Relaxed structures: I41md NbAs(103) on Pnma NiGe(101)

2 cells of NbAs(103) on 2 of NiGe(101), with [010] along [010]; the film is strained by +0.4% and −0.8% in the plane and +0.4% along its normal. The learned potential PET-MAD placed the film on the substrate, for up to three pairs of terminations. DFT then relaxed up to 6 Å on each side of the interface, with the rest of the substrate held and the rest of the film rigid, and the same atoms of each slab alone.

The interface (20 As, 24 Ge, 20 Nb and 24 Ni atoms), relaxed in r2SCAN+rVV10:
88
Lattice="3.4257 0 0 0 15.7003 0 0 0 38.4" pbc="T T F"
Ge 2.567 1.438 7.684
Ge 2.567 9.288 7.684
Ni 2.571 3.746 7.819
Ni 2.571 11.597 7.819
Ni 0.852 7.663 7.87
Ni 0.852 15.513 7.87
Ge 2.567 6.05 8.314
Ge 2.567 13.9 8.314
Ge 0.859 3.99 9.305
Ge 0.859 11.84 9.305
Ge 0.858 0.804 9.95
Ge 0.858 8.654 9.95
Ni 2.571 2.419 10.099
Ni 0.855 6.31 10.116
Ni 2.571 10.269 10.099
Ni 0.855 14.16 10.116
Ni 2.568 0.187 11.569
Ni 0.856 4.065 11.63
Ni 2.568 8.037 11.569
Ni 0.856 11.915 11.63
Ge 2.568 5.719 11.68
Ge 2.568 13.57 11.68
Ge 2.568 2.523 12.393
Ge 2.568 10.373 12.393
Ge 0.837 0.453 13.189
Ge 0.875 8.303 13.189
Ge 0.892 5.093 13.864
Ni 2.611 6.753 13.929
Ge 0.821 12.944 13.863
Ni 2.527 14.603 13.929
Ni 0.818 2.784 14.061
Ni 0.893 10.634 14.061
Ni 0.724 0.531 15.508
Ni 2.599 4.503 15.493
Ni 0.99 8.381 15.508
Ni 2.539 12.353 15.493
Ge 2.473 2.192 15.672
Ge 2.666 10.042 15.673
Ge 2.8 6.826 16.217
Ge 2.34 14.676 16.218
Ge 0.871 4.772 17.198
Ge 0.843 12.622 17.198
Ge 0.678 1.55 17.814
Ni 1.217 7.111 17.849
Ge 1.036 9.4 17.814
Ni 0.497 14.961 17.849
Ni 2.486 3.225 17.895
Ni 2.653 11.075 17.896
As 3.06 6.75 19.413
As 2.081 14.6 19.412
Nb 1.437 4.913 19.885
Nb 0.278 12.763 19.885
As 2.035 2.321 19.973
As 3.106 10.171 19.973
Nb 0.295 0.445 20.595
Nb 1.42 8.296 20.595
As 3.321 4.544 21.897
As 1.821 12.394 21.897
Nb 1.683 2.67 22.547
Nb 0.033 10.521 22.547
As 1.88 0.054 22.56
As 3.261 7.904 22.56
Nb 1.616 6.022 23.195
Nb 0.099 13.872 23.195
As 0.003 2.246 24.493
As 1.715 10.096 24.493
Nb 1.716 0.369 25.147
As 3.425 5.602 25.145
Nb 0.003 8.22 25.147
As 1.712 13.452 25.145
Nb 1.713 3.725 25.802
Nb 0 11.575 25.802
As 1.715 7.823 27.104
As 0.002 15.674 27.104
As 3.424 3.248 27.697
As 1.711 11.098 27.697
Nb 0.002 5.924 27.761
Nb 1.715 13.774 27.761
Nb 1.713 1.36 28.574
Nb 0 9.21 28.574
As 1.716 5.366 29.718
As 0.003 13.217 29.718
Nb 0.002 3.571 30.153
Nb 1.715 11.421 30.153
Nb 0.002 7.094 30.448
Nb 1.715 14.944 30.448
As 0.003 1.151 30.748
As 1.715 9.002 30.748

The strained slab of I41md NbAs(103) alone (20 As and 20 Nb atoms), relaxed in r2SCAN+rVV10:
40
Lattice="3.4257 0 0 0 15.7003 0 0 0 25.6" pbc="T T F"
As 0.005 6.727 7.066
As 1.718 14.577 7.066
As 1.718 2.401 7.63
As 0.005 10.251 7.63
Nb 1.718 5.005 7.883
Nb 0.005 12.855 7.883
Nb 0.005 0.502 8.316
Nb 1.718 8.352 8.316
As 0.005 4.525 9.739
As 1.718 12.375 9.739
As 1.718 0.051 10.269
Nb 1.718 2.65 10.279
As 0.005 7.901 10.269
Nb 0.006 10.5 10.279
Nb 1.718 6.038 10.959
Nb 0.005 13.888 10.959
As 0.006 2.237 12.237
As 1.719 10.087 12.237
Nb 1.72 0.361 12.891
As 0.003 5.593 12.888
Nb 0.007 8.211 12.891
As 1.716 13.443 12.888
Nb 1.717 3.716 13.546
Nb 0.004 11.566 13.546
As 1.718 7.815 14.847
As 0.006 15.665 14.847
As 0.002 3.239 15.44
As 1.715 11.089 15.44
Nb 0.006 5.915 15.505
Nb 1.719 13.765 15.505
Nb 1.717 1.351 16.317
Nb 0.004 9.201 16.317
As 1.72 5.358 17.462
As 0.007 13.208 17.462
Nb 0.006 3.562 17.897
Nb 1.718 11.412 17.897
Nb 0.006 7.085 18.192
Nb 1.719 14.935 18.192
As 0.006 1.143 18.492
As 1.719 8.993 18.492

The interface (20 As, 24 Ge, 20 Nb and 24 Ni atoms), relaxed in r2SCAN+rVV10:
88
Lattice="3.4257 0 0 0 15.7003 0 0 0 38.4" pbc="T T F"
Ge 0.855 4.12 7.509
Ge 0.855 11.97 7.509
Ge 0.859 0.811 8.099
Ge 0.859 8.661 8.099
Ni 2.571 2.486 8.254
Ni 2.571 10.336 8.254
Ni 0.857 6.335 8.425
Ni 0.857 14.186 8.425
Ni 2.57 0.154 9.711
Ni 2.57 8.004 9.711
Ni 0.855 3.998 9.849
Ge 2.568 5.662 9.849
Ni 0.855 11.848 9.849
Ge 2.568 13.512 9.849
Ge 2.568 2.457 10.549
Ge 2.568 10.307 10.549
Ge 0.857 0.367 11.364
Ge 0.857 8.217 11.364
Ge 0.859 5.027 12.058
Ni 2.573 6.677 12.134
Ge 0.859 12.877 12.058
Ni 2.573 14.527 12.134
Ni 0.856 2.706 12.196
Ni 0.856 10.556 12.196
Ni 0.8 0.433 13.669
Ni 2.619 4.411 13.684
Ni 0.915 8.283 13.669
Ni 2.524 12.26 13.683
Ge 2.539 2.088 13.779
Ge 2.6 9.938 13.779
Ge 2.688 6.747 14.46
Ge 2.453 14.597 14.46
Ge 0.925 4.694 15.344
Ge 0.792 12.544 15.342
Ge 0.871 1.449 15.918
Ge 0.846 9.299 15.918
Ni 2.595 3.11 16.008
Ni 2.547 10.961 16.008
Ni 1.038 7.001 16.107
Ni 0.678 14.851 16.108
Ni 2.561 0.908 17.459
Ni 2.584 8.757 17.458
Ni 1.306 4.866 17.674
Ni 0.416 12.714 17.672
Ge 2.151 14.342 17.846
Ge 2.997 6.492 17.85
Ge 3.068 3.214 18.264
Ge 2.078 11.062 18.265
As 1.669 1.133 19.585
As 0.05 8.984 19.585
As 1.627 4.502 20.098
Nb 1.753 7.141 20.106
As 0.093 12.352 20.097
Nb 3.391 14.99 20.105
Nb 3.372 2.685 20.865
Nb 1.773 10.535 20.866
As 0.001 6.707 22.068
As 1.718 14.557 22.067
Nb 1.713 4.847 22.738
Nb 0.006 12.697 22.738
As 1.687 2.216 22.773
As 0.032 10.066 22.773
Nb 3.417 0.337 23.391
Nb 1.727 8.188 23.391
As 0.004 4.415 24.686
As 1.717 12.266 24.686
Nb 1.718 2.539 25.34
As 0.001 7.771 25.337
Nb 0.005 10.389 25.34
As 1.714 15.621 25.337
Nb 1.715 5.895 25.995
Nb 0.002 13.745 25.995
As 0.003 2.143 27.296
As 1.716 9.993 27.296
As 0 5.417 27.889
As 1.713 13.268 27.889
Nb 1.716 0.244 27.954
Nb 0.004 8.094 27.954
Nb 1.715 3.529 28.767
Nb 0.002 11.38 28.767
As 1.718 7.536 29.911
As 0.005 15.386 29.911
Nb 0.003 5.74 30.346
Nb 1.716 13.591 30.346
Nb 1.717 1.413 30.641
Nb 0.004 9.263 30.641
As 0.004 3.321 30.941
As 1.717 11.171 30.941
